Relaxed structures from a DFT study of Cl substituting for Rh at the Σ5 (310)[001] symmetric tilt grain boundary in CsCl-type RhAl

They can include metastable forms and reference structures, such as a clean host or a free molecule. Learned potentials proposed many of the starting structures, and made any amorphous part.

A slab (Al78ClRh77), relaxed in r2SCAN with the first 24 atoms held:
156
Lattice="8.9356 0 0 0 9.419 0 0 0 38.47" pbc="T T F"
Al 1.491 3.22 15.878
Al 4.47 3.22 15.878
Al 7.448 3.22 15.878
Rh 0.002 1.298 16.538
Rh 2.98 1.298 16.538
Rh 5.959 1.298 16.538
Al 1.491 6.065 16.52
Al 4.47 6.065 16.52
Al 7.448 6.065 16.52
Rh 0.002 4.334 17.822
Rh 2.98 4.334 17.822
Rh 5.959 4.334 17.822
Al 1.491 8.882 17.813
Al 4.47 8.882 17.813
Al 7.448 8.882 17.813
Rh 0.002 1.294 19.109
Rh 2.98 1.294 19.109
Rh 5.959 1.294 19.109
Al 1.491 6.041 19.126
Al 4.47 6.041 19.126
Al 7.448 6.041 19.126
Al 1.491 3.213 19.758
Al 4.47 3.213 19.758
Al 7.448 3.213 19.758
Al 1.492 3.185 6.507
Al 4.47 3.185 6.508
Al 7.449 3.185 6.507
Rh 0.002 1.375 7.342
Rh 2.98 1.375 7.342
Rh 5.959 1.375 7.342
Al 1.491 8.891 8.114
Al 4.469 8.891 8.114
Al 7.448 8.89 8.114
Rh 0.002 4.238 8.2
Rh 2.981 4.238 8.2
Rh 5.96 4.238 8.2
Al 1.491 2.374 9.122
Al 4.47 2.374 9.122
Al 7.448 2.374 9.122
Rh 0.001 7.111 9.134
Rh 2.979 7.111 9.134
Rh 5.958 7.111 9.134
Al 1.491 5.228 9.983
Al 4.47 5.228 9.983
Al 7.448 5.228 9.983
Rh 0.001 0.484 10.089
Rh 2.98 0.484 10.089
Rh 5.958 0.484 10.089
Al 1.491 7.982 10.946
Al 4.469 7.982 10.946
Al 7.448 7.982 10.946
Rh 0.002 3.311 11.011
Rh 2.981 3.311 11.011
Rh 5.959 3.311 11.011
Al 1.491 1.413 11.94
Al 4.469 1.413 11.94
Al 7.448 1.413 11.94
Rh 0.002 6.097 11.978
Rh 2.98 6.097 11.978
Rh 5.959 6.097 11.978
Al 1.491 4.204 12.873
Al 4.469 4.204 12.873
Al 7.448 4.204 12.873
Rh 0.001 8.923 12.862
Rh 2.98 8.923 12.862
Rh 5.958 8.923 12.862
Rh 0.001 2.344 13.82
Rh 2.98 2.344 13.82
Rh 5.958 2.344 13.82
Al 1.491 7.048 13.834
Al 4.469 7.048 13.834
Al 7.448 7.048 13.834
Al 1.491 0.436 14.751
Al 4.469 0.437 14.751
Al 7.448 0.437 14.751
Rh 0.001 5.091 14.783
Rh 2.98 5.091 14.783
Rh 5.959 5.091 14.783
Rh 0.002 7.951 15.737
Rh 2.98 7.951 15.736
Rh 5.959 7.951 15.736
Rh 0.001 7.934 19.903
Rh 2.979 7.935 19.904
Rh 5.958 7.935 19.903
Al 1.491 0.421 20.875
Al 4.469 0.421 20.874
Al 7.447 0.421 20.874
Rh 0.001 5.077 20.884
Rh 2.98 5.08 20.887
Rh 5.958 5.08 20.887
Rh 0.001 2.322 21.839
Rh 2.979 2.323 21.839
Rh 5.958 2.323 21.837
Al 1.49 7.028 21.795
Al 4.469 7.029 21.796
Al 7.448 7.028 21.795
Al 1.49 4.176 22.77
Al 4.469 4.175 22.772
Al 7.448 4.175 22.77
Rh 0.002 8.91 22.785
Rh 2.979 8.91 22.783
Rh 5.959 8.91 22.78
Al 1.49 1.391 23.692
Al 4.468 1.39 23.691
Al 7.448 1.391 23.69
Rh 0.002 6.084 23.696
Rh 2.979 6.086 23.7
Rh 5.959 6.087 23.7
Al 7.449 7.977 24.649
Rh 0.002 3.261 24.665
Rh 2.977 3.264 24.663
Rh 5.96 3.262 24.657
Al 1.489 7.977 24.651
Al 4.469 7.979 24.65
Rh 0.001 0.46 25.611
Rh 2.974 0.46 25.598
Rh 5.961 0.46 25.592
Al 1.489 5.152 25.599
Al 4.469 5.154 25.596
Al 7.449 5.152 25.598
Rh 0.001 7.048 26.529
Rh 2.975 7.052 26.52
Rh 5.963 7.052 26.521
Al 1.486 2.33 26.587
Al 4.465 2.337 26.56
Al 7.455 2.331 26.577
Rh 5.962 4.204 27.443
Rh 0.002 4.201 27.465
Rh 2.977 4.208 27.453
Al 1.474 8.967 27.492
Al 4.473 8.974 27.471
Al 7.455 8.966 27.485
Al 1.48 6.109 28.415
Al 4.475 6.094 28.393
Al 7.454 6.111 28.42
Rh 2.988 1.454 28.505
Rh 5.954 1.46 28.476
Rh 0 1.452 28.573
Rh 2.982 8.012 29.261
Rh 5.949 8.02 29.274
Rh 8.916 8.058 29.385
Al 1.49 3.349 29.503
Al 4.476 3.336 29.478
Al 7.45 3.349 29.497
Rh 2.993 5.226 30.185
Rh 5.963 5.232 30.184
Rh 0.002 5.268 30.216
Al 1.544 0.373 30.307
Al 4.474 0.429 30.331
Al 7.364 0.394 30.284
Al 1.518 6.976 31.191
Al 4.502 6.963 31.181
Al 7.436 6.921 31.331
Rh 2.987 8.738 31.956
Rh 5.963 8.826 31.999
Cl 7.594 7.655 33.499
